Relaxed structures: RbK5P2

In RbK5P2, every Rb atom was replaced by Na or Cs. Each began in the structure of RbK5P2, and the atoms and the lattice relaxed within its symmetry.

RbK5P2 (P3m1), relaxed in PBEsol (GPAW):
{"group": "P3m1", "cell": {"a": 5.64, "c": 10.079}, "sites": [["K", "1a", 0, 0, 0.3382], ["K", "1b", "1/3", "2/3", 0.4945], ["K", "1b", "1/3", "2/3", 0.8347], ["K", "1c", "2/3", "1/3", 0.1727], ["K", "1c", "2/3", "1/3", 0.6603], ["P", "1a", 0, 0, 0.6616], ["P", "1b", "1/3", "2/3", 0.1687], ["Rb", "1a", 0, 0, 0.9991]]}

RbK5P2 (P3m1), relaxed in PBEsol+D3(BJ) (VASP):
{"group": "P3m1", "cell": {"a": 5.522, "c": 9.85}, "sites": [["K", "1a", 0, 0, 0.3365], ["K", "1b", "1/3", "2/3", 0.4963], ["K", "1b", "1/3", "2/3", 0.834], ["K", "1c", "2/3", "1/3", 0.1732], ["K", "1c", "2/3", "1/3", 0.6596], ["P", "1a", 0, 0, 0.6617], ["P", "1b", "1/3", "2/3", 0.169], ["Rb", "1a", 0, 0, 0.9996]]}

RbK5P2 (P3m1), relaxed in r2SCAN-L (VASP):
{"group": "P3m1", "cell": {"a": 5.675, "c": 10.141}, "sites": [["K", "1a", 0, 0, 0.3377], ["K", "1b", "1/3", "2/3", 0.4953], ["K", "1b", "1/3", "2/3", 0.8346], ["K", "1c", "2/3", "1/3", 0.1723], ["K", "1c", "2/3", "1/3", 0.6596], ["P", "1a", 0, 0, 0.6616], ["P", "1b", "1/3", "2/3", 0.1692], ["Rb", "1a", 0, 0, 0.9996]]}

NaK5P2 (P3m1), unstable to distortion according to a learned potential, relaxed in PBEsol (GPAW):
{"group": "P3m1", "cell": {"a": 5.575, "c": 9.638}, "sites": [["K", "1a", 0, 0, 0.3302], ["K", "1b", "1/3", "2/3", 0.5016], ["K", "1b", "1/3", "2/3", 0.8429], ["K", "1c", "2/3", "1/3", 0.1478], ["K", "1c", "2/3", "1/3", 0.6808], ["Na", "1a", 0, 0, 0.9797], ["P", "1a", 0, 0, 0.679], ["P", "1b", "1/3", "2/3", 0.1678]]}

NaK5P2 (P3m1), unstable to distortion according to a learned potential, relaxed in PBEsol+D3(BJ) (VASP):
{"group": "P3m1", "cell": {"a": 5.456, "c": 9.422}, "sites": [["K", "1a", 0, 0, 0.331], ["K", "1b", "1/3", "2/3", 0.5019], ["K", "1b", "1/3", "2/3", 0.8393], ["K", "1c", "2/3", "1/3", 0.1456], ["K", "1c", "2/3", "1/3", 0.6831], ["Na", "1a", 0, 0, 0.9844], ["P", "1a", 0, 0, 0.6788], ["P", "1b", "1/3", "2/3", 0.1659]]}

NaK5P2 (P3m1), unstable to distortion according to a learned potential, relaxed in r2SCAN (VASP):
{"group": "P3m1", "cell": {"a": 5.634, "c": 9.718}, "sites": [["K", "1a", 0, 0, 0.3294], ["K", "1b", "1/3", "2/3", 0.5025], ["K", "1b", "1/3", "2/3", 0.8411], ["K", "1c", "2/3", "1/3", 0.148], ["K", "1c", "2/3", "1/3", 0.6818], ["Na", "1a", 0, 0, 0.9796], ["P", "1a", 0, 0, 0.6804], ["P", "1b", "1/3", "2/3", 0.1669]]}

NaK5P2 (P3m1), unstable to distortion according to a learned potential, relaxed in r2SCAN-L (VASP):
{"group": "P3m1", "cell": {"a": 5.619, "c": 9.683}, "sites": [["K", "1a", 0, 0, 0.3287], ["K", "1b", "1/3", "2/3", 0.5028], ["K", "1b", "1/3", "2/3", 0.8437], ["K", "1c", "2/3", "1/3", 0.1505], ["K", "1c", "2/3", "1/3", 0.6815], ["Na", "1a", 0, 0, 0.975], ["P", "1a", 0, 0, 0.679], ["P", "1b", "1/3", "2/3", 0.1686]]}

NaK5P2 (P3m1), unstable to distortion according to a learned potential, relaxed in HSE06 (VASP):
{"group": "P3m1", "cell": {"a": 5.648, "c": 9.751}, "sites": [["K", "1a", 0, 0, 0.3293], ["K", "1b", "1/3", "2/3", 0.5017], ["K", "1b", "1/3", "2/3", 0.8435], ["K", "1c", "2/3", "1/3", 0.1472], ["K", "1c", "2/3", "1/3", 0.6812], ["Na", "1a", 0, 0, 0.9783], ["P", "1a", 0, 0, 0.6807], ["P", "1b", "1/3", "2/3", 0.1679]]}

CsK5P2 (P3m1), relaxed in PBEsol+D3(BJ) (VASP):
{"group": "P3m1", "cell": {"a": 5.536, "c": 10.029}, "sites": [["Cs", "1a", 0, 0, 0.0015], ["K", "1a", 0, 0, 0.3388], ["K", "1b", "1/3", "2/3", 0.4952], ["K", "1b", "1/3", "2/3", 0.8315], ["K", "1c", "2/3", "1/3", 0.1782], ["K", "1c", "2/3", "1/3", 0.6536], ["P", "1a", 0, 0, 0.6578], ["P", "1b", "1/3", "2/3", 0.1731]]}

CsK5P2 (P3m1), relaxed in r2SCAN-L (VASP):
{"group": "P3m1", "cell": {"a": 5.697, "c": 10.364}, "sites": [["Cs", "1a", 0, 0, 0.0023], ["K", "1a", 0, 0, 0.3403], ["K", "1b", "1/3", "2/3", 0.4936], ["K", "1b", "1/3", "2/3", 0.8303], ["K", "1c", "2/3", "1/3", 0.1785], ["K", "1c", "2/3", "1/3", 0.6523], ["P", "1a", 0, 0, 0.6573], ["P", "1b", "1/3", "2/3", 0.1752]]}

CsK5P2 (P3m1), relaxed in HSE06 (VASP):
{"group": "P3m1", "cell": {"a": 5.739, "c": 10.449}, "sites": [["Cs", "1a", 0, 0, 0.0022], ["K", "1a", 0, 0, 0.341], ["K", "1b", "1/3", "2/3", 0.4926], ["K", "1b", "1/3", "2/3", 0.8288], ["K", "1c", "2/3", "1/3", 0.1803], ["K", "1c", "2/3", "1/3", 0.6532], ["P", "1a", 0, 0, 0.6575], ["P", "1b", "1/3", "2/3", 0.1743]]}

CsK5P2 (P3m1), held on the lattice of RbK5P2, relaxed in PBEsol (GPAW):
{"group": "P3m1", "cell": {"a": 5.64, "c": 10.079}, "sites": [["Cs", "1a", 0, 0, 0.0017], ["K", "1a", 0, 0, 0.3399], ["K", "1b", "1/3", "2/3", 0.4936], ["K", "1b", "1/3", "2/3", 0.8327], ["K", "1c", "2/3", "1/3", 0.1778], ["K", "1c", "2/3", "1/3", 0.6545], ["P", "1a", 0, 0, 0.6578], ["P", "1b", "1/3", "2/3", 0.1718]]}

CsK5P2 (P3m1), held on the lattice of RbK5P2, relaxed in PBEsol+D3(BJ) (VASP):
{"group": "P3m1", "cell": {"a": 5.521, "c": 9.852}, "sites": [["Cs", "1a", 0, 0, 0.0012], ["K", "1a", 0, 0, 0.3382], ["K", "1b", "1/3", "2/3", 0.496], ["K", "1b", "1/3", "2/3", 0.8326], ["K", "1c", "2/3", "1/3", 0.1781], ["K", "1c", "2/3", "1/3", 0.6536], ["P", "1a", 0, 0, 0.6576], ["P", "1b", "1/3", "2/3", 0.1724]]}

CsK5P2 (P3m1), held on the lattice of RbK5P2, relaxed in r2SCAN (VASP):
{"group": "P3m1", "cell": {"a": 5.702, "c": 10.194}, "sites": [["Cs", "1a", 0, 0, 0.0022], ["K", "1a", 0, 0, 0.3388], ["K", "1b", "1/3", "2/3", 0.4955], ["K", "1b", "1/3", "2/3", 0.8319], ["K", "1c", "2/3", "1/3", 0.1782], ["K", "1c", "2/3", "1/3", 0.6516], ["P", "1a", 0, 0, 0.657], ["P", "1b", "1/3", "2/3", 0.1744]]}

CsK5P2 (P3m1), held on the lattice of RbK5P2, relaxed in r2SCAN-L (VASP):
{"group": "P3m1", "cell": {"a": 5.676, "c": 10.141}, "sites": [["Cs", "1a", 0, 0, 0.0018], ["K", "1a", 0, 0, 0.3396], ["K", "1b", "1/3", "2/3", 0.4946], ["K", "1b", "1/3", "2/3", 0.8326], ["K", "1c", "2/3", "1/3", 0.178], ["K", "1c", "2/3", "1/3", 0.6521], ["P", "1a", 0, 0, 0.6572], ["P", "1b", "1/3", "2/3", 0.1739]]}

CsK5P2 (P3m1), held on the lattice of RbK5P2, relaxed in HSE06 (VASP):
{"group": "P3m1", "cell": {"a": 5.718, "c": 10.227}, "sites": [["Cs", "1a", 0, 0, 0.0014], ["K", "1a", 0, 0, 0.3401], ["K", "1b", "1/3", "2/3", 0.4935], ["K", "1b", "1/3", "2/3", 0.8315], ["K", "1c", "2/3", "1/3", 0.18], ["K", "1c", "2/3", "1/3", 0.6532], ["P", "1a", 0, 0, 0.6573], ["P", "1b", "1/3", "2/3", 0.1728]]}
